Relaxed structures from a DFT study of Mg at the Σ9 (111)/(-1-15)[1-10] asymmetric tilt grain boundary in fcc Cu

They can include metastable forms and reference structures, such as a clean host or a free molecule. Learned potentials proposed many of the starting structures, and made any amorphous part.

A slab (Cu216Mg), relaxed in r2SCAN with the first 36 atoms held:
217
Lattice="7.5851 0 0 0 13.1378 0 0 0 36.36" pbc="T T F"
Cu 0.634 2.524 16.839
Cu 3.162 2.524 16.839
Cu 5.69 2.524 16.839
Cu 1.898 9.424 17.022
Cu 4.426 9.424 17.022
Cu 6.955 9.424 17.022
Cu 0.634 4.901 17.358
Cu 3.162 4.901 17.358
Cu 5.69 4.901 17.358
Cu 0.634 11.555 17.568
Cu 3.162 11.555 17.568
Cu 5.69 11.555 17.568
Cu 1.898 0.599 17.704
Cu 4.426 0.599 17.704
Cu 6.955 0.599 17.704
Cu 0.634 7.413 17.713
Cu 3.162 7.413 17.713
Cu 5.69 7.413 17.713
Cu 1.898 3.541 19.184
Cu 4.426 3.541 19.184
Cu 6.955 3.541 19.184
Cu 0.634 10.026 19.457
Cu 3.162 10.026 19.457
Cu 5.69 10.026 19.457
Cu 0.634 1.389 19.61
Cu 3.162 1.389 19.61
Cu 5.69 1.389 19.61
Cu 0.634 5.734 19.612
Cu 3.162 5.734 19.612
Cu 5.69 5.734 19.612
Cu 1.898 12.249 19.642
Cu 4.426 12.249 19.642
Cu 6.955 12.249 19.642
Cu 1.898 7.91 19.709
Cu 4.426 7.91 19.709
Cu 6.955 7.91 19.709
Mg 0.618 9.785 5.263
Cu 1.9 11.911 6.442
Cu 6.991 11.919 6.444
Cu 0.648 5.74 6.523
Cu 3.175 5.735 6.528
Cu 5.706 5.733 6.528
Cu 4.447 11.913 6.461
Cu 1.899 7.937 6.783
Cu 4.436 7.932 6.78
Cu 6.969 7.93 6.785
Cu 1.918 1.26 7.038
Cu 4.447 1.253 7.037
Cu 6.977 1.263 7.04
Cu 3.179 10.055 7.523
Cu 5.719 10.054 7.518
Cu 1.911 3.78 7.608
Cu 4.441 3.774 7.606
Cu 6.97 3.78 7.607
Cu 0.657 10.113 7.71
Cu 0.652 12.716 8.398
Cu 3.175 12.697 8.37
Cu 5.714 12.699 8.372
Cu 1.913 6.167 8.545
Cu 4.443 6.174 8.536
Cu 6.972 6.165 8.546
Cu 0.651 2.057 9.008
Cu 3.179 2.052 9.005
Cu 5.707 2.051 9.006
Cu 4.45 8.566 9.13
Cu 1.933 8.555 9.164
Cu 6.966 8.554 9.164
Cu 1.927 10.975 9.695
Cu 4.443 10.964 9.665
Cu 6.959 10.974 9.693
Cu 0.648 4.419 9.775
Cu 3.179 4.421 9.772
Cu 5.701 4.42 9.773
Cu 1.918 0.312 10.425
Cu 4.441 0.303 10.414
Cu 6.965 0.313 10.425
Cu 0.65 6.889 10.572
Cu 3.182 6.89 10.57
Cu 5.703 6.889 10.571
Cu 1.91 2.716 11.111
Cu 4.438 2.711 11.11
Cu 6.965 2.717 11.111
Cu 0.649 9.303 11.191
Cu 3.184 9.3 11.185
Cu 5.699 9.3 11.185
Cu 3.174 11.708 11.745
Cu 5.698 11.707 11.744
Cu 1.908 5.15 11.832
Cu 4.436 5.148 11.832
Cu 6.963 5.149 11.83
Cu 0.642 11.711 11.75
Cu 0.642 1.034 12.504
Cu 3.172 1.032 12.506
Cu 5.698 1.031 12.505
Cu 1.91 7.624 12.654
Cu 4.437 7.623 12.659
Cu 6.965 7.623 12.654
Cu 0.641 3.453 13.183
Cu 3.17 3.452 13.183
Cu 5.697 3.451 13.183
Cu 1.908 10.014 13.237
Cu 4.433 10.014 13.239
Cu 6.959 10.014 13.236
Cu 1.902 12.434 13.772
Cu 4.431 12.433 13.768
Cu 6.959 12.434 13.772
Cu 0.64 5.858 13.87
Cu 3.168 5.856 13.871
Cu 5.697 5.856 13.871
Cu 1.904 1.811 14.593
Cu 4.432 1.811 14.595
Cu 6.96 1.811 14.593
Cu 0.64 8.385 14.805
Cu 3.169 8.386 14.811
Cu 5.697 8.385 14.81
Cu 1.901 4.141 15.293
Cu 4.43 4.141 15.292
Cu 6.958 4.141 15.293
Cu 0.633 10.787 15.259
Cu 3.163 10.787 15.263
Cu 5.689 10.787 15.263
Cu 0.638 0.059 15.726
Cu 3.167 0.058 15.724
Cu 5.694 0.058 15.725
Cu 1.9 6.534 15.861
Cu 4.429 6.533 15.861
Cu 6.958 6.534 15.861
Cu 0.638 2.891 21.511
Cu 3.167 2.891 21.511
Cu 5.695 2.891 21.511
Cu 1.902 0.657 21.646
Cu 4.431 0.658 21.645
Cu 6.96 0.658 21.645
Cu 1.903 5.021 21.62
Cu 4.431 5.02 21.62
Cu 6.959 5.021 21.62
Cu 1.904 9.424 21.643
Cu 4.433 9.424 21.642
Cu 6.961 9.425 21.643
Cu 0.639 7.205 21.715
Cu 3.167 7.205 21.715
Cu 5.695 7.205 21.715
Cu 0.639 11.578 21.663
Cu 3.167 11.578 21.662
Cu 5.696 11.578 21.662
Cu 1.912 2.143 23.637
Cu 4.44 2.143 23.637
Cu 6.969 2.143 23.637
Cu 0.646 4.309 23.67
Cu 3.175 4.309 23.67
Cu 5.703 4.309 23.67
Cu 1.909 6.488 23.738
Cu 4.438 6.487 23.738
Cu 6.966 6.488 23.738
Cu 0.647 8.692 23.722
Cu 3.175 8.692 23.722
Cu 5.704 8.692 23.722
Cu 1.91 10.877 23.722
Cu 4.439 10.877 23.721
Cu 6.967 10.877 23.722
Cu 0.647 13.072 23.698
Cu 3.175 13.072 23.697
Cu 5.703 13.072 23.697
Cu 0.647 1.405 25.727
Cu 3.175 1.405 25.726
Cu 5.704 1.405 25.726
Cu 1.911 3.587 25.738
Cu 4.439 3.587 25.738
Cu 6.968 3.587 25.738
Cu 0.647 5.765 25.781
Cu 3.175 5.765 25.781
Cu 5.703 5.765 25.781
Cu 1.911 7.96 25.786
Cu 4.439 7.96 25.785
Cu 6.968 7.96 25.786
Cu 0.646 10.152 25.783
Cu 3.174 10.152 25.783
Cu 5.702 10.152 25.783
Cu 1.91 12.347 25.767
Cu 4.438 12.347 25.767
Cu 6.967 12.347 25.767
Cu 1.921 0.679 27.8
Cu 4.449 0.679 27.8
Cu 6.977 0.679 27.8
Cu 0.655 2.864 27.798
Cu 3.184 2.864 27.798
Cu 5.712 2.864 27.798
Cu 1.92 5.046 27.827
Cu 4.448 5.046 27.827
Cu 6.976 5.046 27.828
Cu 0.656 7.237 27.84
Cu 3.185 7.237 27.84
Cu 5.713 7.237 27.84
Cu 1.92 9.428 27.84
Cu 4.448 9.428 27.839
Cu 6.976 9.428 27.839
Cu 0.656 11.621 27.826
Cu 3.184 11.621 27.826
Cu 5.712 11.621 27.826
Cu 1.924 2.136 29.845
Cu 4.452 2.136 29.845
Cu 6.981 2.136 29.845
Cu 0.659 4.319 29.862
Cu 3.188 4.319 29.862
Cu 5.716 4.319 29.862
Cu 1.924 6.508 29.878
Cu 4.453 6.508 29.879
Cu 6.981 6.508 29.878
Cu 0.659 8.702 29.881
Cu 3.188 8.702 29.881
Cu 5.716 8.701 29.881
Cu 1.924 10.896 29.872
Cu 4.452 10.896 29.872
Cu 6.981 10.896 29.871
Cu 0.66 13.089 29.85
Cu 3.189 13.089 29.85
Cu 5.717 13.089 29.85
